Relaxed structures from a DFT study of interstitial H near the interface of SiO2 on Si(111)

They can include metastable forms and reference structures, such as a clean host or a free molecule. Learned potentials proposed many of the starting structures, and made any amorphous part.

A periodic cell (H13O170Si364, charge -1), relaxed in HSE06:
547
Lattice="11.5491 13.3358 0 -11.5491 13.3358 0 -0.2515 0.7446 30.4363" pbc="T T T"
Si -2.011 3.616 0.563
Si -2.006 16.952 0.564
Si -0.109 0.28 0.705
Si 0.022 6.896 0.732
Si 3.751 6.932 0.743
Si -5.948 10.335 0.699
Si -1.968 10.26 0.681
Si 1.846 10.28 0.737
Si 5.598 10.335 0.7
Si -3.942 13.543 0.66
Si 7.603 13.543 0.662
Si -0.108 13.618 0.705
Si 0.025 20.235 0.742
Si 3.754 20.267 0.744
Si -1.968 23.594 0.685
Si 1.848 23.613 0.741
Si 1.952 3.453 0.756
Si -7.772 13.729 0.799
Si 3.776 13.732 0.798
Si 1.956 16.791 0.756
Si -5.882 16.938 0.831
Si 5.667 16.931 0.845
Si -3.934 6.853 0.857
Si -3.934 20.19 0.86
Si -0.093 2.505 1.45
Si -3.962 9.168 1.359
Si 7.585 9.169 1.362
Si -3.908 15.804 1.4
Si 7.644 15.8 1.411
Si 1.893 5.72 1.49
Si -1.941 5.799 1.487
Si -0.061 9.13 1.488
Si -7.797 9.152 1.53
Si 3.747 9.153 1.529
Si -9.7 12.521 1.452
Si -5.877 12.525 1.513
Si -2.008 12.474 1.483
Si 1.851 12.525 1.451
Si 5.67 12.525 1.516
Si 9.539 12.474 1.48
Si -0.087 15.843 1.45
Si -1.94 19.137 1.49
Si 1.896 19.058 1.493
Si -0.061 22.472 1.501
Si -5.891 19.155 1.59
Si 5.661 19.153 1.592
Si -7.732 15.839 1.766
Si 3.814 15.837 1.779
Si -0.083 2.491 3.826
Si -1.969 5.798 3.842
Si -0.079 9.132 3.834
Si -3.933 9.157 3.759
Si 7.612 9.158 3.762
Si -9.703 12.497 3.824
Si -2.001 12.482 3.839
Si 1.846 12.51 3.821
Si 9.543 12.479 3.835
Si -3.912 15.808 3.784
Si -0.067 15.825 3.826
Si 7.636 15.804 3.799
Si -1.964 19.133 3.846
Si -0.075 22.475 3.85
Si 1.869 5.773 3.854
Si -7.775 9.151 3.874
Si 3.768 9.153 3.873
Si -5.857 12.499 3.865
Si 5.684 12.497 3.869
Si 1.87 19.109 3.857
Si -5.868 19.158 3.92
Si 5.678 19.154 3.922
Si -7.759 15.821 4.053
Si 3.768 15.812 4.068
Si -3.912 4.694 4.604
Si -2.017 8.034 4.6
Si 1.846 8.013 4.615
Si -5.836 8.057 4.638
Si 5.707 8.06 4.637
Si -7.785 11.384 4.639
Si -3.929 11.362 4.607
Si -0.062 11.361 4.591
Si 3.755 11.384 4.641
Si 7.617 11.364 4.608
Si -1.995 14.72 4.597
Si 9.55 14.703 4.617
Si -3.911 18.032 4.603
Si -2.017 21.374 4.598
Si 1.851 21.35 4.618
Si -0.074 24.709 4.612
Si -0.063 4.694 4.651
Si 3.776 4.719 4.731
Si -9.727 14.699 4.666
Si -5.807 14.702 4.684
Si 1.812 14.692 4.72
Si 5.732 14.701 4.684
Si -0.059 18.027 4.654
Si 3.774 18.05 4.737
Si -0.053 11.317 6.934
Si -2.032 14.757 6.942
Si -3.922 4.698 6.963
Si -0.066 4.701 6.999
Si -2.016 8.042 6.972
Si 1.855 8.015 6.969
Si -5.838 8.052 6.993
Si 5.706 8.061 6.992
Si -7.777 11.38 6.998
Si -3.909 11.366 6.966
Si 3.772 11.389 7.001
Si 7.63 11.362 6.97
Si -9.723 14.693 7.021
Si -5.818 14.683 7.029
Si 5.702 14.686 7.027
Si 9.543 14.702 6.978
Si -0.05 18.04 7.003
Si -3.917 18.053 6.963
Si -2.006 21.374 6.969
Si 1.856 21.366 6.971
Si -0.077 24.708 6.97
Si 3.784 4.707 7.056
Si 1.695 14.617 7.084
Si 3.76 18.038 7.062
Si 1.858 10.235 7.74
Si -1.996 16.958 7.744
Si 1.843 23.588 7.749
Si -0.099 0.247 7.787
Si -2.001 3.592 7.752
Si 1.848 3.587 7.789
Si -3.924 6.918 7.766
Si -0.08 6.931 7.753
Si 3.783 6.936 7.776
Si -5.837 10.275 7.765
Si -1.984 10.271 7.759
Si 5.701 10.28 7.772
Si -7.774 13.604 7.783
Si -3.881 13.575 7.774
Si 3.73 13.617 7.775
Si 7.631 13.578 7.772
Si -5.822 16.921 7.761
Si 1.843 16.876 7.779
Si 5.714 16.923 7.762
Si -3.93 20.271 7.77
Si -0.068 20.27 7.757
Si 3.783 20.273 7.776
Si -1.994 23.596 7.764
Si -0.374 13.42 7.899
H -1.781 12.609 8.434
Si -1.997 3.602 10.1
Si 1.854 3.593 10.133
Si -3.925 6.935 10.132
Si -0.06 6.937 10.112
Si 3.783 6.935 10.12
Si 1.827 10.249 10.098
Si -5.835 10.277 10.124
Si -1.985 10.276 10.121
Si 5.705 10.273 10.129
Si -7.767 13.6 10.148
Si -3.903 13.581 10.118
Si 3.782 13.601 10.141
Si 7.634 13.577 10.122
Si 11.454 13.581 10.143
Si -5.813 16.932 10.104
Si -1.992 16.934 10.097
Si 1.855 16.936 10.124
Si 5.728 16.93 10.105
Si -3.922 20.269 10.135
Si -0.059 20.271 10.116
Si 3.785 20.274 10.12
Si -1.992 23.601 10.13
Si 1.835 23.58 10.103
Si -0.076 13.595 10.206
Si -0.087 2.484 10.882
Si -1.983 5.83 10.879
Si 1.865 5.818 10.906
Si -0.089 9.143 10.939
Si -7.772 9.163 10.872
Si -3.902 9.168 10.909
Si 3.764 9.162 10.873
Si -9.706 12.461 10.879
Si -5.83 12.493 10.928
Si 1.857 12.463 10.894
Si 5.709 12.488 10.929
Si -7.743 15.85 10.884
Si -3.899 15.8 10.884
Si -0.074 15.834 10.898
Si 3.799 15.848 10.885
Si 7.647 15.802 10.882
Si -5.853 19.143 10.906
Si 5.696 19.143 10.905
Si -1.981 19.16 10.881
Si 1.87 19.155 10.905
Si -3.914 22.5 10.913
Si -0.083 22.478 10.941
Si -2.009 12.482 10.957
Si 9.532 12.477 10.957
Si -0.081 2.487 13.222
Si -1.967 5.835 13.226
Si 3.762 9.156 13.212
Si -9.718 12.444 13.223
Si 1.833 12.439 13.233
Si -3.882 15.798 13.23
Si -0.084 15.829 13.234
Si 7.662 15.798 13.228
Si -7.728 15.878 13.229
Si 3.816 15.877 13.23
Si -1.965 19.169 13.228
Si 3.763 22.492 13.211
Si 1.878 5.818 13.266
Si -0.099 9.136 13.316
Si -3.911 9.171 13.27
Si -5.842 12.487 13.294
Si -2.053 12.482 13.329
Si 5.703 12.488 13.294
Si 9.504 12.486 13.33
Si -5.859 19.132 13.264
Si 5.687 19.132 13.264
Si 1.877 19.153 13.266
Si -3.91 22.504 13.273
Si -0.099 22.469 13.318
Si -9.66 14.708 13.831
Si 1.886 14.706 13.834
Si -3.884 4.697 13.925
Si -5.852 8.046 13.938
Si 5.695 8.045 13.939
Si -3.882 18.032 13.929
Si -0.053 4.705 14.014
Si 1.867 8.037 14.045
Si -7.779 11.36 14.018
Si 3.77 11.357 14.027
Si -5.827 14.74 14.017
Si 5.717 14.741 14.018
Si -0.052 18.043 14.025
Si 1.869 21.372 14.044
Si -2.036 8.016 14.125
Si -0.123 11.374 14.066
Si -1.974 14.719 14.112
Si 9.574 14.724 14.107
Si -2.036 21.35 14.127
Si -0.117 24.708 14.062
Si -3.96 11.356 14.186
Si 7.589 11.357 14.177
Si -7.778 18.065 14.174
Si 3.77 18.064 14.175
Si -9.62 14.684 16.112
Si 1.928 14.684 16.115
Si -3.857 17.997 16.241
Si 7.69 17.998 16.238
Si -5.86 8.044 16.254
Si 5.691 8.043 16.254
Si -0.02 4.713 16.361
Si 1.879 8.039 16.397
Si -7.814 11.346 16.363
Si 3.738 11.344 16.369
Si -0.177 11.364 16.422
Si -5.832 14.75 16.36
Si 5.716 14.751 16.36
Si -0.02 18.053 16.369
Si 1.878 21.375 16.397
Si -0.177 24.701 16.419
Si -2.075 7.951 16.521
Si -1.944 14.747 16.501
Si 9.605 14.746 16.497
Si -2.075 21.287 16.523
Si -4.009 11.333 16.601
Si 7.543 11.334 16.596
Si -7.778 18.073 16.619
Si 3.77 18.073 16.62
Si -7.75 13.587 17.019
Si 3.799 13.587 17.022
Si 1.817 3.453 17.142
Si -4.101 6.793 17.146
Si 1.765 10.277 17.09
Si -11.478 13.626 17.052
Si 0.07 13.626 17.056
Si 1.817 16.789 17.145
Si -5.749 16.982 17.149
Si 5.799 16.983 17.148
Si -4.101 20.128 17.148
Si 1.765 23.612 17.088
Si -1.933 3.682 17.225
Si -0.04 6.929 17.161
Si -3.936 13.644 17.165
Si 7.612 13.644 17.161
Si -1.932 17.017 17.23
Si -0.04 20.267 17.166
Si 3.853 7.056 17.298
Si -5.994 10.157 17.267
Si -2.064 10.17 17.303
Si 5.557 10.156 17.268
Si 3.852 20.392 17.298
Si -2.064 23.507 17.301
H -7.806 13.623 18.498
H 3.747 13.624 18.501
O -11 13.798 18.632
O 0.549 13.798 18.636
O 1.528 2.997 18.72
O -4.64 6.473 18.698
O 1.652 10.305 18.723
O 1.53 16.333 18.725
O -4.639 19.808 18.7
O 1.648 23.641 18.72
O -4.116 13.859 18.791
O 7.435 13.859 18.787
O -5.413 17.221 18.758
O 6.137 17.221 18.756
O -1.82 3.916 18.864
O 4.138 7.449 18.902
O 5.252 9.85 18.883
O -6.305 9.852 18.881
O -1.819 17.252 18.869
O 4.136 20.785 18.903
O -2.014 9.965 18.953
O -2.013 23.304 18.95
Si 0.174 6.823 19.489
Si -10.347 14.971 19.536
Si 1.202 14.971 19.539
Si 0.171 20.163 19.494
Si -4.988 18.516 19.642
Si 6.562 18.516 19.64
Si -7.008 8.731 19.846
Si 4.545 8.73 19.847
H 1.216 5.842 19.866
H 1.215 19.183 19.871
O -1.284 6.273 20.038
O -1.285 19.609 20.043
O 0.614 8.282 20.104
Si 1.621 9.56 20.144
O -3.573 11.684 20.114
O 7.975 11.684 20.111
O 0.609 21.623 20.108
Si 1.618 22.899 20.143
Si -2.025 4.827 20.198
Si -3.519 13.291 20.16
Si 8.031 13.291 20.157
Si -2.025 18.163 20.202
O -2.007 13.798 20.349
O 9.543 13.796 20.346
O -9.005 14.436 20.26
O 2.545 14.436 20.262
O -3.616 4.919 20.45
Si -2.648 10.389 20.375
Si -2.648 23.725 20.373
O 3.149 9.196 20.517
O -3.617 18.254 20.453
O 3.145 22.533 20.517
O 0.135 1.903 20.713
O 0.136 15.24 20.717
O -6.232 18.714 20.672
O 5.318 18.715 20.671
O -6.015 8.497 21.129
O 5.537 8.495 21.13
O -3.561 9.247 21.052
O -3.56 22.583 21.051
O 1.12 10.643 21.222
O 1.119 23.985 21.219
O -1.491 10.717 21.43
O -4.349 13.828 21.4
O 7.201 13.83 21.396
Si -0.901 14.23 21.433
Si 10.646 14.231 21.431
O -1.491 24.056 21.428
O -1.419 4.156 21.517
O -6.786 14.728 21.55
O -1.421 17.491 21.521
O 4.764 14.728 21.55
Si -8.383 14.802 21.694
Si 3.167 14.802 21.696
O -0.149 12.898 21.935
O -0.151 26.236 21.938
Si -4.835 9.157 22.046
Si 6.717 9.155 22.047
Si -0.114 11.287 22.016
Si -0.114 24.625 22.016
O -8.834 16.297 22.132
O 2.716 16.297 22.134
Si -6.357 18.844 22.28
Si 5.192 18.845 22.279
Si -5.52 14.217 22.394
Si 6.031 14.217 22.393
O 1.394 6.824 22.592
O -5.24 10.615 22.616
O 6.312 10.613 22.617
O -1.518 15.114 22.648
O 10.027 15.116 22.644
O 1.394 20.159 22.594
O -4.91 6.087 22.681
O -4.91 19.422 22.682
O 3.944 6.439 22.764
O -8.906 13.778 22.842
O 2.646 13.778 22.844
O 3.944 19.774 22.764
Si -1.118 3.346 22.864
Si -1.117 16.681 22.867
H 0.613 7.233 22.963
H 0.614 20.567 22.966
O -6.429 17.438 23.073
O 5.121 17.438 23.07
O 0.422 3.442 23.241
O 0.423 16.781 23.243
O -5.962 12.972 23.288
O 5.592 12.971 23.287
O -4.435 8.395 23.439
O -4.958 15.339 23.393
O 6.593 15.339 23.391
O -4.431 21.729 23.439
Si 1.985 3.39 23.518
O 0.015 10.836 23.548
Si 1.986 16.726 23.52
O 0.015 24.17 23.547
Si 2.555 6.341 23.613
Si 2.556 19.677 23.615
Si -5.507 11.563 23.889
Si 6.044 11.563 23.889
Si -4.519 6.887 24.01
Si -4.517 20.222 24.011
O -1.863 4.009 24.117
O 2.447 4.807 24.069
Si 5.988 16.611 24.149
O -1.863 17.341 24.122
O 2.45 18.142 24.072
Si -5.562 16.612 24.151
Si -9.283 14.041 24.402
Si 2.268 14.041 24.404
O -3.124 6.32 24.633
O -3.122 19.655 24.633
O -10.798 13.594 24.674
O 0.753 13.592 24.674
O -9.211 15.63 24.65
O 2.338 15.63 24.652
O -6.732 11.054 24.802
O 4.819 11.055 24.802
O -4.33 17.395 24.807
O 7.22 17.394 24.805
O 7.332 11.749 24.867
O -4.219 11.75 24.865
H -1.689 13.102 24.893
H 9.858 13.103 24.891
O 2.37 7.144 25.016
Si 0.72 10.581 24.963
O 2.3 10.879 24.955
O 2.369 20.479 25.018
Si 0.719 23.915 24.963
O 2.298 24.214 24.956
Si -2.906 4.755 25.065
Si -2.906 18.09 25.067
O -5.741 19.964 25.06
O 5.805 19.964 25.058
O 0.585 9.019 25.296
O -8.244 13.248 25.348
O 3.308 13.248 25.349
O 0.584 22.354 25.298
O -6.533 16.197 25.371
O 5.018 16.196 25.369
Si -8.004 11.666 25.586
Si 3.546 11.666 25.586
Si -0.434 13.062 25.639
Si -0.436 26.397 25.637
O 0.007 11.545 26.044
O 0.005 24.881 26.042
Si 1.467 7.932 26.097
Si 1.467 21.268 26.1
Si -4.014 11.975 26.459
Si 7.533 11.974 26.461
O -2.454 4.64 26.612
O -2.454 17.977 26.615
Si -5.815 19.61 26.644
Si 5.732 19.611 26.642
O -4.036 13.54 26.848
O -2.615 11.297 26.908
O 8.934 11.3 26.913
O 7.509 13.538 26.851
Si -6.462 16.594 26.936
Si 5.086 16.594 26.933
O 0.336 7.13 26.958
O -0.57 13.963 26.957
O 10.975 13.962 26.957
O -5.758 18.049 27.035
O 5.791 18.05 27.033
O 0.338 20.468 26.966
O -4.513 7.029 27.172
O 2.463 8.581 27.196
O -7.787 11.454 27.177
O 3.763 11.454 27.177
O -4.51 20.363 27.175
O 2.465 21.92 27.196
O 4.364 6.807 27.273
O -5.19 11.255 27.266
O 6.358 11.251 27.267
O 4.362 20.143 27.273
O -7.913 16.656 27.612
O 3.635 16.657 27.607
O -5.628 15.468 27.722
O 5.921 15.471 27.721
O -0.615 3.145 27.804
O -0.923 9.369 27.799
O -3.063 15.744 27.805
O 8.487 15.741 27.803
O -0.614 16.482 27.802
O -0.923 22.708 27.799
Si -2.127 3.702 27.894
O -9.978 15.115 27.934
O 1.573 15.117 27.939
Si -2.126 17.039 27.897
Si 3.755 8.083 28.03
O -6.669 9.234 28.026
O 4.878 9.233 28.029
Si -6.537 10.838 28.008
Si 5.011 10.836 28.009
Si -4.246 14.687 27.966
Si 7.3 14.688 27.966
Si 3.757 21.42 28.03
Si -0.024 1.658 28.053
O -2.083 7.049 28.09
Si -0.645 7.783 28.077
Si -2.241 10.27 28.098
Si -0.023 14.995 28.055
O -2.08 20.387 28.097
Si -0.644 21.124 28.084
Si -2.241 23.607 28.1
Si -3.577 7.626 28.304
O -3.479 9.235 28.253
Si -3.576 20.963 28.307
O -3.479 22.572 28.255
Si -8.858 15.973 28.716
Si 2.695 15.976 28.717
O -2.327 4.418 29.337
O -2.322 17.757 29.337
O -0.451 1.08 29.497
O 0.005 7.602 29.535
O 3.384 7.684 29.536
O -2.08 11.095 29.47
O -6.481 11.348 29.527
O 5.069 11.348 29.527
O -4.238 14.078 29.456
O 7.31 14.082 29.458
O -0.455 14.418 29.497
O 0.004 20.954 29.543
O 3.387 21.023 29.536
O -2.078 24.428 29.475
O 1.987 3.814 29.598
O -8.04 14.912 29.635
O 3.518 14.919 29.635
O 1.996 17.156 29.598
O -4.261 7.224 29.69
H 1.615 10.986 29.682
O -4.262 20.563 29.693
H 1.611 24.319 29.686
H -6.303 17.703 29.788
H 5.255 17.689 29.801
